Relaxed structures: Fm-3m Ir(111) on C2/c ZnSiO3(100)

8 cells of Ir(111) on 1 of ZnSiO3(100), with [10-1] along [001]; the film is strained by −2.5% and −3.0% in the plane and +1.5% along its normal. The learned potential PET-MAD placed the film on the substrate, for up to three pairs of terminations. DFT then relaxed up to 6 Å on each side of the interface, with the rest of the substrate held and the rest of the film rigid, and the same atoms of each slab alone.

The interface (Ir48O48Si16Zn16), relaxed in r2SCAN+rVV10:
128
Lattice="5.2836 0 0 0 9.1084 0 0 0 44.8" pbc="T T F"
Zn 5.172 0.915 7.217
O 0.855 2.437 7.549
Zn 0.038 6.565 7.549
O 3.457 6.562 7.509
O 3.376 0.818 7.693
O 0.697 8.326 7.749
O 4.047 4.088 7.835
O 1.326 5.003 7.795
Si 2.955 5.248 8.248
Si 0.297 3.71 8.276
Si 3.31 0.793 9.273
Si 0.705 8.4 9.388
O 4.833 0.364 9.842
O 0.362 3.775 9.913
O 2.956 5.303 9.889
O 0.28 6.927 9.946
O 2.199 8.814 9.853
O 2.929 2.171 10.038
Zn 1.35 2.385 11.047
Zn 3.999 3.555 11.049
Zn 3.976 6.663 11.018
Zn 1.368 5.464 11.087
O 5.099 2.204 12.165
O 2.351 3.783 12.181
O 4.993 5.326 12.181
O 2.457 6.904 12.165
O 3.324 0.255 12.352
O 0.682 8.853 12.352
Si 4.79 0.774 12.845
Si 2.149 8.335 12.845
Si 2.346 3.781 13.813
Si 4.987 5.328 13.813
O 3.812 4.299 14.305
O 1.171 4.809 14.305
O 4.785 0.771 14.476
O 2.037 2.35 14.492
O 4.679 6.758 14.492
O 2.143 8.337 14.476
Zn 3.119 0.946 15.595
Zn 0.477 2.155 15.595
Zn 3.119 6.954 15.595
Zn 0.477 8.162 15.595
O 1.452 0.771 16.715
O 4.2 2.35 16.698
O 1.559 6.758 16.698
O 4.094 8.337 16.715
O 2.425 4.299 16.885
O 5.067 4.809 16.885
Si 3.892 3.781 17.378
Si 1.25 5.328 17.378
Si 1.447 0.774 18.346
Si 4.089 8.335 18.346
O 2.913 0.255 18.839
O 0.272 8.853 18.839
O 1.103 2.19 19.042
O 3.88 3.814 19.016
O 1.273 5.323 19.005
O 3.774 6.91 19.052
Zn 2.161 3.614 20.02
Zn 4.85 2.427 20.171
Zn 4.847 5.528 20.165
Zn 2.246 6.689 20.187
O 3.226 2.323 21.202
O 0.55 3.969 21.184
O 0.625 6.904 21.155
O 4.377 0.008 21.274
O 1.788 0.028 21.417
O 3.257 5.494 21.525
Si 0.424 8.345 21.83
Si 3.097 0.868 21.882
Si 0.594 3.622 22.776
O 0.596 2.044 22.868
Si 3.234 5.104 23.091
O 0.244 8.223 23.44
O 3.239 0.826 23.505
O 1.929 4.224 23.502
O 4.59 4.304 23.539
O 3.126 6.364 24.138
Zn 3.567 8.163 24.097
Zn 0.046 0.934 24.218
Ir 3.305 6.403 26.291
Ir 0.692 1.89 26.438
Ir 3.312 1.883 26.437
Ir 1.983 4.143 26.404
Ir 4.645 4.146 26.397
Ir 0.671 6.431 26.436
Ir 1.993 8.72 26.436
Ir 4.649 8.721 26.454
Ir 2.008 2.639 28.632
Ir 4.641 2.64 28.629
Ir 0.678 4.916 28.626
Ir 3.32 4.917 28.597
Ir 2.002 7.189 28.613
Ir 4.634 7.186 28.611
Ir 0.682 0.36 28.66
Ir 3.322 0.355 28.65
Ir 2.004 5.67 30.85
Ir 2.005 1.12 30.873
Ir 4.646 1.119 30.866
Ir 0.685 3.395 30.859
Ir 3.328 3.397 30.878
Ir 4.645 5.667 30.853
Ir 0.683 7.947 30.864
Ir 3.325 7.942 30.855
Ir 0.681 1.874 33.105
Ir 3.323 1.874 33.105
Ir 2.002 4.151 33.105
Ir 4.644 4.151 33.105
Ir 0.681 6.428 33.105
Ir 3.323 6.428 33.105
Ir 2.002 8.705 33.105
Ir 4.644 8.705 33.105
Ir 0.683 0.352 35.334
Ir 3.325 0.352 35.334
Ir 2.004 2.63 35.334
Ir 4.646 2.63 35.334
Ir 0.683 4.907 35.334
Ir 3.325 4.907 35.334
Ir 2.004 7.184 35.334
Ir 4.646 7.184 35.334
Ir 2.004 1.108 37.538
Ir 4.646 1.108 37.538
Ir 0.683 3.385 37.538
Ir 3.325 3.385 37.538
Ir 2.004 5.662 37.538
Ir 4.646 5.662 37.538
Ir 0.683 7.939 37.538
Ir 3.325 7.939 37.538

The strained slab of Fm-3m Ir(111) alone (Ir48), relaxed in r2SCAN+rVV10:
48
Lattice="5.2836 0 0 0 9.1084 0 0 0 25.6" pbc="T T F"
Ir 0.71 1.874 7.243
Ir 3.352 1.873 7.243
Ir 2.031 4.151 7.243
Ir 4.673 4.151 7.243
Ir 0.71 6.428 7.243
Ir 3.352 6.428 7.243
Ir 2.031 8.705 7.243
Ir 4.673 8.705 7.243
Ir 0.71 0.357 9.453
Ir 3.352 0.357 9.453
Ir 2.031 2.634 9.453
Ir 4.673 2.634 9.453
Ir 0.71 4.911 9.453
Ir 3.352 4.911 9.453
Ir 2.031 7.188 9.453
Ir 4.673 7.188 9.453
Ir 2.031 1.113 11.688
Ir 4.673 1.113 11.688
Ir 0.71 3.39 11.688
Ir 3.352 3.39 11.688
Ir 2.031 5.667 11.688
Ir 4.673 5.667 11.688
Ir 0.71 7.944 11.688
Ir 3.352 7.944 11.688
Ir 0.709 1.87 13.93
Ir 3.35 1.87 13.93
Ir 2.03 4.147 13.93
Ir 4.671 4.147 13.93
Ir 0.709 6.424 13.93
Ir 3.35 6.424 13.93
Ir 2.03 8.701 13.93
Ir 4.671 8.701 13.93
Ir 0.711 0.348 16.158
Ir 3.352 0.348 16.158
Ir 2.031 2.626 16.158
Ir 4.673 2.626 16.158
Ir 0.711 4.903 16.158
Ir 3.352 4.903 16.158
Ir 2.031 7.18 16.158
Ir 4.673 7.18 16.158
Ir 2.031 1.104 18.362
Ir 4.673 1.104 18.362
Ir 0.71 3.381 18.362
Ir 3.352 3.381 18.362
Ir 2.031 5.658 18.362
Ir 4.673 5.658 18.362
Ir 0.71 7.935 18.362
Ir 3.352 7.935 18.362
